Relaxed crystal structures

SiPN3 (Cm), relaxed in r2SCAN:
{"group": "Cm", "cell": {"a": 5.198, "b": 9.045, "c": 4.695, "beta": 90.66}, "sites": [["Si", "4b", 0.156, 0.1636, 0.28], ["P", "4b", 0.8289, 0.1649, 0.7879], ["N", "4b", 0.1034, 0.2254, 0.6378], ["N", "4b", 0.8536, 0.2018, 0.1249], ["N", "2a", 0.2699, 0, 0.2333], ["N", "2a", 0.784, 0, 0.7006]]}
